Relaxed structures from a DFT study of vanadium on Mo's site beside an adatom of H in free-standing monolayer 2H-MoTe2

They can include metastable forms and reference structures, such as a clean host or a free molecule. Learned potentials proposed many of the starting structures, and made any amorphous part.

A slab (HMo35Te72V, charge -1, net moment 1 μB), relaxed in r2SCAN+rVV10:
109
Lattice="21.2375 0 0 -10.6187 18.3922 0 0 0 20" pbc="T T F"
Te 7.082 2.04 8.18
Te 10.624 2.044 8.167
Te 14.165 2.039 8.177
Te 17.714 2.028 8.202
Te 3.552 2.052 8.188
Te -1.757 5.093 8.181
Te 1.776 5.137 8.153
Te 5.305 5.12 8.181
Te 8.85 5.112 8.166
Te 12.394 5.109 8.17
Te 15.941 5.099 8.188
Te -3.538 8.17 8.17
Te -0.002 8.17 8.183
Te 3.538 8.188 8.162
Te 7.08 8.181 8.17
Te 10.621 8.18 8.174
Te 14.16 8.175 8.171
Te -5.314 11.241 8.174
Te -1.774 11.239 8.164
Te 1.763 11.242 8.164
Te 5.3 11.239 8.168
Te 8.848 11.248 8.185
Te 12.383 11.253 8.191
Te -7.089 14.316 8.186
Te -3.548 14.307 8.182
Te -0.004 14.301 8.164
Te 3.533 14.303 8.175
Te 7.062 14.291 8.184
Te 10.608 14.325 8.22
Te 8.818 17.345 8.233
Te -5.296 17.366 8.163
Te -1.764 17.366 8.161
Te 1.764 17.366 8.164
Te 5.297 17.365 8.189
Te 0.039 1.986 8.313
Te -8.875 17.407 8.298
Mo 3.653 0.028 9.998
Mo 5.322 3.077 9.973
Mo 8.86 3.069 9.96
Mo 12.392 3.065 9.963
Mo 15.93 3.05 9.981
Mo 19.438 3.093 10.003
Mo 1.862 3.174 9.995
Mo -3.523 6.138 9.972
Mo 0.01 6.125 9.976
Mo 7.087 6.14 9.962
Mo 10.621 6.13 9.962
Mo 14.16 6.133 9.966
Mo 3.526 6.167 9.968
Mo -5.307 9.194 9.965
Mo -1.777 9.204 9.964
Mo 1.774 9.208 9.962
Mo 5.303 9.202 9.962
Mo 8.848 9.199 9.967
Mo 12.393 9.196 9.969
Mo 7.056 12.246 9.976
Mo -7.068 12.265 9.977
Mo -3.537 12.254 9.965
Mo -0.006 12.26 9.96
Mo 3.527 12.257 9.964
Mo 10.609 12.265 9.99
Mo -5.312 15.335 9.979
Mo -1.762 15.328 9.961
Mo 1.759 15.324 9.962
Mo 5.292 15.313 9.98
Mo 8.792 15.28 10.015
Mo 12.407 15.285 10.015
Mo -3.522 18.369 9.966
Mo 0.001 18.387 9.959
Mo 3.514 18.385 9.971
Mo 7.028 18.384 10.009
V 10.495 18.281 10.068
Te 0.043 2.084 11.731
Te 7.094 2.042 11.751
Te 10.621 2.042 11.752
Te 14.148 2.041 11.765
Te 17.69 2.048 11.795
Te 3.578 2.07 11.79
Te -1.764 5.126 11.786
Te 5.312 5.129 11.751
Te 8.851 5.11 11.754
Te 12.39 5.109 11.755
Te 15.933 5.111 11.757
Te 1.786 5.165 11.805
Te -3.538 8.178 11.763
Te -0.001 8.184 11.752
Te 3.539 8.194 11.764
Te 7.077 8.177 11.756
Te 10.62 8.172 11.757
Te 14.162 8.173 11.761
Te -5.302 11.233 11.763
Te -1.77 11.24 11.76
Te 1.759 11.242 11.759
Te 5.288 11.229 11.764
Te 8.838 11.23 11.77
Te 12.393 11.237 11.766
Te -7.054 14.287 11.794
Te -3.532 14.301 11.754
Te -0.005 14.299 11.757
Te 3.515 14.294 11.763
Te 7.026 14.255 11.795
Te 10.608 14.297 11.797
Te -8.737 17.35 11.774
Te 8.671 17.273 11.847
Te -5.255 17.362 11.798
Te -1.756 17.365 11.76
Te 1.751 17.363 11.762
Te 5.248 17.357 11.783
H 10.511 18.044 11.774

A slab (HMo35Te72V, charge -1, net moment 1 μB), relaxed in r2SCAN+rVV10:
109
Lattice="21.2375 0 0 -10.6187 18.3922 0 0 0 20" pbc="T T F"
Te 3.528 2.024 8.222
Te 7.072 2.038 8.187
Te 10.613 2.04 8.172
Te 14.152 2.032 8.184
Te 17.687 2.049 8.192
Te -1.772 5.123 8.164
Te 1.766 5.095 8.188
Te 5.3 5.097 8.192
Te 8.843 5.108 8.176
Te 12.386 5.108 8.168
Te 15.93 5.111 8.181
Te -3.538 8.181 8.163
Te 0.003 8.166 8.184
Te 3.541 8.17 8.175
Te 7.078 8.174 8.173
Te 10.616 8.178 8.171
Te 14.156 8.177 8.169
Te -5.303 11.237 8.165
Te -1.765 11.238 8.166
Te 1.773 11.236 8.166
Te 5.313 11.242 8.172
Te 12.389 11.247 8.178
Te 8.852 11.255 8.189
Te -7.069 14.297 8.19
Te -3.535 14.3 8.177
Te 0.002 14.297 8.165
Te 3.544 14.304 8.185
Te 7.087 14.323 8.183
Te 10.624 14.325 8.201
Te -8.811 17.356 8.233
Te -5.288 17.362 8.185
Te -1.765 17.362 8.17
Te 1.758 17.361 8.164
Te 5.281 17.36 8.154
Te -0.017 2.002 8.299
Te 8.879 17.432 8.315
Mo 17.555 0.021 9.996
Mo 1.797 3.102 10.016
Mo 5.312 3.055 9.992
Mo 8.848 3.063 9.969
Mo 12.377 3.066 9.963
Mo 15.913 3.07 9.975
Mo 19.391 3.151 10
Mo -0.005 6.125 9.98
Mo 3.532 6.139 9.979
Mo 7.077 6.134 9.97
Mo 10.619 6.132 9.963
Mo 14.151 6.137 9.962
Mo -3.528 6.157 9.968
Mo -5.305 9.199 9.96
Mo -1.774 9.202 9.963
Mo 1.775 9.202 9.966
Mo 5.311 9.199 9.967
Mo 8.847 9.196 9.967
Mo 12.387 9.199 9.964
Mo -7.06 12.242 9.972
Mo 3.537 12.25 9.966
Mo -3.532 12.253 9.963
Mo 0.004 12.257 9.962
Mo 7.064 12.271 9.974
Mo 10.631 12.27 9.982
Mo -8.817 15.285 10.009
Mo -5.289 15.319 9.981
Mo -1.76 15.317 9.965
Mo 1.757 15.324 9.964
Mo 5.309 15.338 9.978
Mo 8.841 15.285 10.004
Mo -7.01 18.366 10.016
Mo -3.515 18.379 9.977
Mo -0.002 18.384 9.964
Mo 3.515 18.36 9.97
V -10.46 18.341 10.069
Te 8.795 17.387 11.731
H 0.365 0.093 11.773
Te 3.552 2.038 11.798
Te 7.093 2.038 11.771
Te 10.618 2.039 11.758
Te 14.141 2.034 11.753
Te 17.658 2.062 11.79
Te -0.037 2.151 11.778
Te 1.774 5.14 11.795
Te 5.31 5.114 11.767
Te 8.85 5.11 11.758
Te 12.387 5.109 11.756
Te 15.923 5.122 11.753
Te -1.789 5.161 11.8
Te -3.542 8.189 11.761
Te 0 8.184 11.756
Te 3.542 8.184 11.764
Te 7.079 8.177 11.762
Te 10.619 8.175 11.757
Te 14.159 8.176 11.753
Te -5.294 11.226 11.763
Te -1.763 11.238 11.758
Te 1.769 11.239 11.762
Te 5.305 11.239 11.765
Te 8.845 11.242 11.758
Te 12.396 11.231 11.765
Te -7.037 14.258 11.783
Te -3.519 14.289 11.764
Te 0.003 14.294 11.761
Te 3.532 14.298 11.753
Te 7.062 14.301 11.787
Te 10.619 14.295 11.796
Te -8.677 17.264 11.846
Te -5.24 17.349 11.797
Te -1.75 17.357 11.766
Te 1.752 17.359 11.766
Te 5.251 17.355 11.809

A slab (HMo35Te72V, charge -1, net moment 1 μB), relaxed in r2SCAN+rVV10:
109
Lattice="21.2375 0 0 -10.6187 18.3922 0 0 0 20" pbc="T T F"
Te 3.525 2.049 8.206
Te 7.072 2.043 8.187
Te 10.623 2.045 8.174
Te 14.174 2.04 8.192
Te 17.721 2.04 8.205
Te 0.006 2.079 8.221
Te -1.769 5.123 8.195
Te 1.773 5.13 8.188
Te 5.306 5.111 8.186
Te 8.85 5.11 8.179
Te 12.393 5.109 8.179
Te 15.937 5.108 8.186
Te -3.536 8.18 8.177
Te 0 8.181 8.182
Te 3.536 8.182 8.177
Te 7.078 8.176 8.182
Te 10.62 8.179 8.183
Te 14.162 8.175 8.183
Te -5.302 11.236 8.18
Te -1.767 11.243 8.176
Te 1.766 11.242 8.174
Te 5.299 11.232 8.178
Te 8.843 11.246 8.205
Te 12.392 11.246 8.203
Te -7.064 14.29 8.176
Te -3.543 14.308 8.191
Te 0 14.306 8.172
Te 3.544 14.307 8.195
Te 7.055 14.28 8.165
Te 10.621 14.302 8.228
Te -5.32 17.371 8.189
Te -1.768 17.371 8.174
Te 1.775 17.37 8.173
Te 5.331 17.366 8.191
Te -8.882 17.363 8.292
Te 8.907 17.35 8.321
Mo 3.589 0.02 10.008
Mo 10.623 0 9.967
Mo 17.653 0.018 10.013
V 0.03 0.142 10.046
Mo -1.78 3.106 10.006
Mo 1.785 3.121 10.004
Mo 5.307 3.074 9.985
Mo 8.854 3.064 9.97
Mo 12.39 3.065 9.971
Mo 15.942 3.071 9.987
Mo 7.08 6.132 9.973
Mo 10.622 6.131 9.972
Mo 14.162 6.129 9.974
Mo -3.541 6.153 9.98
Mo 0.004 6.151 9.985
Mo 3.542 6.154 9.979
Mo -5.3 9.196 9.975
Mo -1.769 9.204 9.974
Mo 1.768 9.206 9.973
Mo 5.301 9.194 9.974
Mo 8.845 9.188 9.979
Mo 12.394 9.189 9.98
Mo 3.53 12.249 9.975
Mo -7.046 12.259 9.987
Mo -3.532 12.254 9.974
Mo 0 12.266 9.97
Mo 7.038 12.256 9.987
Mo 10.619 12.25 10.001
Mo -8.788 15.227 10.021
Mo 8.774 15.188 10.023
Mo -5.315 15.322 9.987
Mo -1.759 15.33 9.97
Mo 1.759 15.331 9.971
Mo 5.321 15.318 9.989
Mo -3.53 18.383 9.975
Mo 3.537 18.376 9.977
H 10.595 17.949 11.73
Te 7.085 2.044 11.764
Te 10.622 2.042 11.762
Te 14.16 2.041 11.762
Te 0.008 2.148 11.82
Te 3.546 2.067 11.793
Te 17.699 2.061 11.8
Te -1.776 5.149 11.786
Te 5.312 5.12 11.771
Te 8.852 5.108 11.763
Te 12.391 5.107 11.765
Te 15.93 5.118 11.773
Te 1.781 5.155 11.79
Te -3.535 8.187 11.775
Te 0 8.193 11.773
Te 3.536 8.187 11.773
Te 7.075 8.171 11.768
Te 10.62 8.171 11.769
Te 14.165 8.171 11.768
Te -5.29 11.227 11.776
Te -1.763 11.244 11.768
Te 1.762 11.244 11.77
Te 5.286 11.223 11.778
Te 8.832 11.229 11.773
Te 12.403 11.229 11.775
Te 7.019 14.249 11.835
Te -7.029 14.262 11.822
Te -3.526 14.303 11.763
Te 0 14.306 11.767
Te 3.526 14.301 11.761
Te 10.623 14.277 11.806
Te -8.738 17.308 11.794
Te 8.745 17.283 11.788
Te -5.275 17.367 11.789
Te -1.758 17.371 11.765
Te 1.763 17.369 11.768
Te 5.281 17.361 11.794

A slab (HMo35Te72V, charge -1, net moment 3 μB), relaxed in r2SCAN+rVV10:
109
Lattice="21.2375 0 0 -10.6187 18.3922 0 0 0 20" pbc="T T F"
Te -1.762 5.206 7.502
Te -8.775 17.34 7.533
Te 5.216 17.322 7.477
Te 3.541 2.031 7.595
Te 7.086 2.039 7.582
Te 10.62 2.041 7.577
Te 14.169 2.023 7.596
Te 17.748 2.037 7.65
Te 1.765 5.126 7.58
Te 5.304 5.104 7.589
Te 8.852 5.105 7.584
Te 12.402 5.1 7.589
Te 15.948 5.11 7.585
Te -3.539 8.194 7.587
Te 0.01 8.197 7.586
Te 3.543 8.18 7.579
Te 7.082 8.168 7.579
Te 10.622 8.168 7.579
Te 14.164 8.173 7.582
Te -5.3 11.242 7.573
Te -1.766 11.249 7.578
Te 1.767 11.243 7.572
Te 5.304 11.226 7.572
Te 8.849 11.243 7.603
Te 12.398 11.229 7.581
Te -7.065 14.294 7.596
Te -3.531 14.302 7.579
Te -0.003 14.301 7.573
Te 3.533 14.291 7.601
Te 7.059 14.286 7.559
Te 10.64 14.291 7.565
Te -5.279 17.365 7.576
Te -1.765 17.363 7.578
Te 1.746 17.364 7.582
Te -0.015 2.05 7.661
Te 8.863 17.409 7.729
Mo 10.608 0.001 9.376
Mo 12.386 3.047 9.377
Mo 1.812 3.115 9.382
Mo 5.321 3.055 9.378
Mo 8.857 3.06 9.375
Mo 15.918 3.081 9.38
Mo -1.761 3.32 9.384
Mo 3.534 6.15 9.376
Mo 7.08 6.129 9.375
Mo 10.626 6.128 9.375
Mo 14.176 6.134 9.376
Mo -3.512 6.151 9.378
Mo -0.017 6.157 9.378
Mo -5.311 9.212 9.375
Mo -1.764 9.218 9.375
Mo 1.781 9.216 9.375
Mo 5.315 9.195 9.375
Mo 8.851 9.182 9.375
Mo 12.39 9.188 9.375
Mo -7.062 12.239 9.376
Mo 3.537 12.232 9.375
Mo -3.535 12.262 9.375
Mo 0.004 12.267 9.375
Mo 7.041 12.264 9.376
Mo 10.647 12.266 9.378
Mo 8.838 15.174 9.374
Mo -5.285 15.328 9.377
Mo -1.761 15.32 9.376
Mo 1.747 15.324 9.375
Mo 5.315 15.348 9.374
Mo 12.393 15.306 9.38
Mo 3.535 18.339 9.379
Mo 6.783 18.305 9.376
V -10.326 18.352 9.387
Mo -7.029 18.359 9.382
Mo -3.518 18.385 9.376
Te 8.864 17.417 10.837
Te 17.74 2.046 11.111
Te -0.006 2.069 11.113
Te 3.533 14.29 11.148
Te 3.547 2.033 11.166
Te 7.088 2.04 11.171
Te 10.619 2.041 11.175
Te 14.164 2.025 11.161
Te 1.769 5.134 11.177
Te 5.305 5.106 11.163
Te 8.852 5.106 11.165
Te 12.401 5.101 11.162
Te 15.945 5.115 11.17
Te -3.54 8.197 11.165
Te 0.011 8.201 11.166
Te 3.543 8.181 11.171
Te 7.081 8.168 11.17
Te 10.623 8.167 11.17
Te 14.164 8.173 11.169
Te -5.298 11.241 11.178
Te -1.765 11.25 11.171
Te 1.766 11.244 11.177
Te 5.301 11.224 11.178
Te 8.848 11.239 11.15
Te 12.401 11.227 11.172
Te -7.062 14.29 11.16
Te -3.529 14.301 11.172
Te -0.003 14.3 11.177
Te 7.054 14.282 11.189
Te 10.642 14.286 11.19
Te -8.763 17.334 11.236
Te -5.272 17.363 11.181
Te -1.765 17.362 11.174
Te 1.743 17.362 11.171
Te -1.763 5.215 11.259
Te 5.213 17.317 11.275
H 8.725 17.283 12.523

A slab (HMo35Te72V, charge -1, net moment 3 μB), relaxed in r2SCAN+rVV10:
109
Lattice="21.2375 0 0 -10.6187 18.3922 0 0 0 20" pbc="T T F"
Te 1.763 5.198 8.099
Te -5.235 17.32 8.099
Te 7.068 2.027 8.184
Te 10.619 2.043 8.177
Te 14.159 2.042 8.195
Te 17.707 2.031 8.217
Te -1.757 5.106 8.203
Te 5.289 5.109 8.184
Te 8.837 5.103 8.188
Te 12.387 5.109 8.183
Te 15.937 5.1 8.204
Te -3.542 8.175 8.181
Te -0.008 8.191 8.191
Te 3.542 8.192 8.185
Te 7.079 8.177 8.178
Te 10.617 8.176 8.186
Te 14.155 8.174 8.187
Te -5.31 11.237 8.183
Te -1.766 11.243 8.176
Te 1.77 11.249 8.174
Te 5.306 11.243 8.18
Te 8.848 11.244 8.2
Te 12.383 11.254 8.207
Te -7.076 14.316 8.204
Te -3.531 14.291 8.193
Te 0.008 14.302 8.174
Te 3.542 14.307 8.193
Te 7.072 14.294 8.207
Te 10.61 14.325 8.233
Te 8.811 17.344 8.228
Te -1.753 17.365 8.184
Te 1.772 17.366 8.177
Te 5.303 17.371 8.211
Te 0.03 1.995 8.335
Te 3.49 2.018 8.27
Te -8.87 17.418 8.338
Mo 10.633 0.001 9.973
Mo 8.847 3.047 9.972
Mo 5.329 3.078 9.979
Mo 12.382 3.067 9.978
Mo 15.924 3.051 9.998
Mo 19.42 3.099 10.018
Mo 1.774 3.329 9.996
Mo -3.529 6.149 9.986
Mo 3.509 6.148 9.976
Mo 7.062 6.139 9.973
Mo 10.615 6.129 9.975
Mo 14.154 6.131 9.98
Mo 0.028 6.15 9.986
Mo -5.309 9.195 9.978
Mo -1.781 9.212 9.976
Mo 1.768 9.22 9.974
Mo 5.316 9.207 9.974
Mo 8.845 9.19 9.981
Mo 12.387 9.194 9.982
Mo -3.532 12.244 9.977
Mo 7.06 12.243 9.992
Mo -7.058 12.261 9.989
Mo 0.004 12.265 9.973
Mo 3.534 12.258 9.979
Mo 10.605 12.265 10.005
Mo -5.282 15.341 9.989
Mo -1.75 15.316 9.974
Mo 1.764 15.326 9.978
Mo 5.299 15.317 9.999
Mo 8.804 15.293 10.036
Mo 12.407 15.269 10.029
Mo -6.842 18.27 9.995
Mo -3.539 18.358 9.976
Mo 3.513 18.388 9.988
Mo 7.04 18.386 10.031
V 10.435 18.27 10.09
Te 3.506 2.029 11.71
Te 0.038 2.092 11.737
Te 7.074 2.029 11.765
Te 10.614 2.042 11.77
Te 14.14 2.045 11.78
Te 17.684 2.056 11.816
Te -1.761 5.141 11.79
Te 5.293 5.113 11.766
Te 8.835 5.101 11.757
Te 12.382 5.11 11.771
Te 15.93 5.115 11.771
Te -3.54 8.185 11.778
Te -0.005 8.202 11.766
Te 3.542 8.194 11.763
Te 7.074 8.17 11.772
Te 10.616 8.168 11.772
Te 14.158 8.173 11.773
Te -5.299 11.231 11.779
Te -1.762 11.244 11.774
Te 1.765 11.247 11.775
Te 5.292 11.228 11.782
Te 8.839 11.224 11.784
Te 12.395 11.238 11.776
Te -7.04 14.288 11.8
Te -3.517 14.287 11.766
Te 0.004 14.3 11.774
Te 3.521 14.296 11.778
Te 7.033 14.251 11.81
Te 10.615 14.294 11.817
Te -8.743 17.359 11.761
Te -1.749 17.365 11.762
Te 1.754 17.363 11.781
Te 5.247 17.362 11.801
H 10.41 18.006 11.808
Te 1.775 5.22 11.872
Te -5.207 17.321 11.874
Te 8.647 17.264 11.901

A slab (HMo35Te72V, charge -1, net moment 1 μB), relaxed in HSE06:
109
Lattice="21.0747 0 0 -10.5374 18.2512 0 0 0 20" pbc="T T F"
Te 3.501 2.039 8.207
Te 7.02 2.029 8.189
Te 10.542 2.032 8.175
Te 14.065 2.025 8.197
Te 17.582 2.027 8.208
Te 0.007 2.077 8.206
Te -1.758 5.083 8.203
Te 1.761 5.093 8.192
Te 5.268 5.078 8.185
Te 8.784 5.075 8.181
Te 12.297 5.074 8.181
Te 15.812 5.072 8.189
Te -3.509 8.117 8.181
Te -0.002 8.117 8.185
Te 3.507 8.119 8.18
Te 7.024 8.116 8.184
Te 10.539 8.123 8.191
Te 14.052 8.115 8.187
Te -5.261 11.148 8.186
Te 5.254 11.142 8.183
Te -1.754 11.154 8.179
Te 1.75 11.153 8.177
Te 8.773 11.166 8.212
Te 12.297 11.166 8.207
Te -6.993 14.174 8.164
Te -3.511 14.197 8.194
Te 0 14.194 8.173
Te 3.51 14.195 8.2
Te 6.98 14.161 8.156
Te -5.269 17.235 8.187
Te -1.75 17.238 8.173
Te 1.758 17.237 8.174
Te 5.283 17.23 8.195
Te 10.538 14.208 8.256
Te -8.797 17.229 8.292
Te 8.829 17.215 8.334
Mo 3.583 0.026 9.999
Mo 10.542 0.002 9.961
Mo 17.5 0.027 10.012
V 0.037 0.17 10.04
Mo 8.788 3.044 9.964
Mo 12.293 3.045 9.966
Mo -1.766 3.075 10.003
Mo 1.769 3.097 9.998
Mo 5.269 3.058 9.977
Mo 15.819 3.053 9.983
Mo -3.518 6.106 9.978
Mo 0.005 6.105 9.982
Mo 3.518 6.107 9.975
Mo 7.027 6.088 9.969
Mo 10.541 6.087 9.968
Mo 14.052 6.084 9.971
Mo -5.26 9.123 9.973
Mo -1.755 9.132 9.971
Mo 1.751 9.134 9.97
Mo 5.259 9.12 9.971
Mo 8.773 9.123 9.977
Mo 12.303 9.125 9.978
Mo -6.991 12.167 9.985
Mo -3.502 12.159 9.971
Mo -0.001 12.17 9.966
Mo 3.498 12.152 9.972
Mo 6.976 12.161 9.986
Mo 10.539 12.153 10.001
Mo -8.669 15.108 10.019
Mo 8.651 15.065 10.024
Mo -5.268 15.202 9.982
Mo -1.742 15.213 9.964
Mo 1.739 15.214 9.966
Mo 5.272 15.195 9.988
Mo -3.496 18.24 9.968
Mo 3.503 18.233 9.972
Te 7.033 2.029 11.747
Te 10.54 2.029 11.749
Te 14.048 2.027 11.749
H 10.485 17.622 11.668
Te 0.011 2.129 11.825
Te 3.523 2.056 11.776
Te 17.56 2.051 11.791
Te -1.763 5.107 11.772
Te 1.77 5.114 11.777
Te 5.275 5.083 11.76
Te 8.785 5.071 11.751
Te 12.294 5.07 11.754
Te 15.804 5.081 11.764
Te -3.508 8.123 11.765
Te -0.001 8.129 11.764
Te 3.507 8.123 11.763
Te 7.02 8.109 11.759
Te 10.538 8.113 11.757
Te 14.055 8.11 11.759
Te -5.247 11.14 11.765
Te 5.239 11.131 11.768
Te 8.762 11.148 11.764
Te 12.309 11.148 11.768
Te -1.75 11.156 11.758
Te 1.745 11.155 11.76
Te -6.955 14.148 11.828
Te 6.94 14.127 11.844
Te -3.493 14.193 11.751
Te -0.002 14.194 11.757
Te 3.489 14.189 11.75
Te 10.542 14.185 11.777
Te 8.646 17.147 11.795
Te -8.649 17.186 11.789
Te -5.224 17.233 11.777
Te -1.741 17.238 11.753
Te 1.744 17.236 11.757
Te 5.228 17.226 11.785

A slab (HMo35Te72V, charge -1, net moment 3 μB), relaxed in HSE06:
109
Lattice="21.0747 0 0 -10.5374 18.2512 0 0 0 20" pbc="T T F"
Te -1.752 5.171 7.506
Te -8.702 17.204 7.538
Te 5.173 17.187 7.485
Te 3.513 2.014 7.603
Te 7.032 2.024 7.584
Te 10.537 2.025 7.579
Te 14.058 2.007 7.602
Te 1.752 5.093 7.584
Te 5.262 5.064 7.593
Te 8.783 5.066 7.588
Te 12.305 5.06 7.594
Te 15.823 5.072 7.588
Te -3.515 8.133 7.59
Te 0.008 8.137 7.588
Te 3.514 8.119 7.582
Te 7.026 8.105 7.582
Te 10.539 8.105 7.581
Te 14.053 8.111 7.585
Te 5.259 11.139 7.574
Te 12.303 11.142 7.584
Te -5.261 11.156 7.575
Te -1.754 11.164 7.582
Te 1.751 11.158 7.575
Te 8.779 11.157 7.611
Te -7.013 14.183 7.603
Te -3.506 14.192 7.583
Te -0.005 14.191 7.576
Te 3.505 14.181 7.609
Te 7.003 14.175 7.567
Te 10.557 14.18 7.573
Te -5.236 17.23 7.578
Te -1.752 17.229 7.582
Te 1.73 17.23 7.585
Te -0.01 2.047 7.664
Te 17.61 2.021 7.662
Te 8.79 17.271 7.744
Mo 10.526 0.002 9.372
Mo 5.283 3.031 9.375
Mo 8.788 3.036 9.371
Mo 12.287 3.022 9.373
Mo 1.802 3.101 9.382
Mo 15.789 3.063 9.379
Mo -1.746 3.303 9.383
Mo -3.491 6.108 9.375
Mo -0.017 6.116 9.376
Mo 3.507 6.106 9.372
Mo 7.025 6.083 9.371
Mo 10.543 6.082 9.371
Mo 14.067 6.089 9.372
Mo -5.273 9.143 9.371
Mo -1.752 9.148 9.372
Mo 1.765 9.147 9.371
Mo 5.273 9.125 9.371
Mo 8.782 9.108 9.372
Mo 12.292 9.117 9.371
Mo -7.008 12.141 9.373
Mo 3.507 12.135 9.372
Mo -3.511 12.168 9.371
Mo 0.003 12.174 9.371
Mo 6.979 12.167 9.375
Mo 10.567 12.171 9.377
Mo 8.767 15.046 9.379
Mo -5.243 15.211 9.375
Mo -1.749 15.2 9.372
Mo 1.729 15.206 9.373
Mo 5.273 15.227 9.375
Mo 12.293 15.183 9.381
V -10.239 18.22 9.393
Mo -6.969 18.214 9.381
Mo -3.491 18.245 9.373
Mo 3.501 18.196 9.378
Mo 6.723 18.161 9.381
Te 8.789 17.275 10.844
Te 17.6 2.035 11.101
Te 0 2.071 11.113
Te 12.304 5.062 11.15
Te 8.777 11.151 11.138
Te -7.008 14.178 11.149
Te 3.501 14.178 11.138
Te 3.521 2.018 11.155
Te 7.035 2.024 11.161
Te 10.535 2.025 11.165
Te 14.051 2.009 11.151
Te 1.756 5.103 11.168
Te 5.264 5.067 11.152
Te 8.783 5.067 11.153
Te 15.82 5.079 11.162
Te -3.515 8.137 11.155
Te 0.009 8.142 11.157
Te 3.515 8.121 11.16
Te 7.026 8.105 11.159
Te 10.539 8.104 11.16
Te 14.053 8.112 11.157
Te 5.255 11.135 11.17
Te 12.306 11.137 11.163
Te -5.259 11.154 11.169
Te -1.754 11.164 11.16
Te 1.75 11.157 11.167
Te -3.503 14.19 11.162
Te -0.006 14.189 11.167
Te 6.993 14.165 11.184
Te 10.562 14.17 11.184
Te -8.684 17.196 11.234
Te -5.227 17.228 11.174
Te -1.751 17.228 11.162
Te 1.724 17.228 11.163
Te -1.753 5.182 11.251
Te 5.163 17.181 11.271
H 8.621 17.136 12.515

A slab (HMo35Te72V, charge -1, net moment 3 μB), relaxed in HSE06:
109
Lattice="21.0747 0 0 -10.5374 18.2512 0 0 0 20" pbc="T T F"
Te 1.753 5.164 8.092
Te -5.186 17.183 8.093
Te 7.02 2.011 8.179
Te 10.543 2.026 8.174
Te 14.054 2.024 8.197
Te 17.572 2.011 8.222
Te -1.743 5.067 8.203
Te 5.253 5.071 8.179
Te 8.774 5.063 8.187
Te 12.296 5.069 8.181
Te 15.818 5.059 8.205
Te -3.512 8.113 8.179
Te -0.006 8.13 8.188
Te 3.518 8.132 8.182
Te 7.029 8.114 8.174
Te 10.54 8.112 8.183
Te 14.05 8.11 8.186
Te -5.265 11.149 8.181
Te -1.749 11.156 8.175
Te 1.76 11.163 8.172
Te 5.268 11.156 8.177
Te 8.782 11.157 8.199
Te 12.292 11.167 8.206
Te -7.017 14.203 8.203
Te -3.498 14.179 8.189
Te 0.012 14.191 8.172
Te 3.52 14.198 8.196
Te 7.019 14.183 8.207
Te 10.529 14.213 8.231
Te -1.733 17.229 8.182
Te 1.761 17.232 8.176
Te 5.262 17.236 8.211
Te 8.734 17.206 8.227
Te 0.03 1.988 8.326
Te 3.468 2.001 8.271
Te -8.795 17.279 8.327
Mo 10.556 0.001 9.964
Mo 8.784 3.021 9.962
Mo 12.289 3.044 9.97
Mo 15.804 3.027 9.993
Mo 5.299 3.057 9.967
Mo 19.272 3.076 10.012
Mo 1.762 3.312 9.983
Mo -3.499 6.106 9.978
Mo 0.031 6.107 9.976
Mo 3.488 6.104 9.964
Mo 7.01 6.094 9.962
Mo 10.539 6.082 9.965
Mo 14.048 6.083 9.972
Mo -5.265 9.124 9.97
Mo -1.765 9.14 9.967
Mo 5.28 9.136 9.964
Mo 8.781 9.117 9.971
Mo 12.294 9.122 9.973
Mo 1.757 9.15 9.964
Mo -3.501 12.149 9.968
Mo 7.006 12.147 9.984
Mo -6.998 12.164 9.98
Mo 0.009 12.17 9.964
Mo 3.51 12.161 9.971
Mo 10.526 12.169 9.996
Mo 12.312 15.149 10.017
Mo -5.232 15.22 9.978
Mo -1.732 15.195 9.964
Mo 1.752 15.208 9.97
Mo 5.263 15.201 9.995
Mo 8.737 15.163 10.033
Mo -6.783 18.12 9.983
Mo -3.504 18.217 9.965
Mo 3.486 18.243 9.983
Mo 6.973 18.244 10.031
V 10.356 18.136 10.079
Te 3.484 2.011 11.684
Te 7.025 2.012 11.748
Te 0.044 2.091 11.726
Te 5.257 5.074 11.748
Te 8.771 5.061 11.738
Te -0.002 8.141 11.75
Te 3.519 8.132 11.744
Te -8.685 17.232 11.736
Te -1.732 17.23 11.744
Te 10.535 2.026 11.755
Te 14.032 2.029 11.766
Te 17.55 2.041 11.805
Te -1.745 5.105 11.774
Te 12.29 5.07 11.756
Te 15.81 5.077 11.756
Te -3.511 8.124 11.764
Te 7.023 8.107 11.756
Te 10.538 8.104 11.756
Te 14.052 8.11 11.756
Te -5.254 11.144 11.763
Te 5.253 11.138 11.767
Te 8.774 11.134 11.767
Te -1.746 11.157 11.757
Te 1.755 11.159 11.76
Te 12.304 11.15 11.759
Te 6.978 14.132 11.801
Te -6.983 14.18 11.779
Te -3.485 14.176 11.751
Te 0.007 14.188 11.759
Te 3.496 14.184 11.762
Te 10.541 14.178 11.803
Te 1.739 17.229 11.767
Te 5.197 17.227 11.795
H 10.195 17.938 11.838
Te 1.767 5.184 11.855
Te 8.556 17.109 11.908
Te -5.16 17.186 11.856
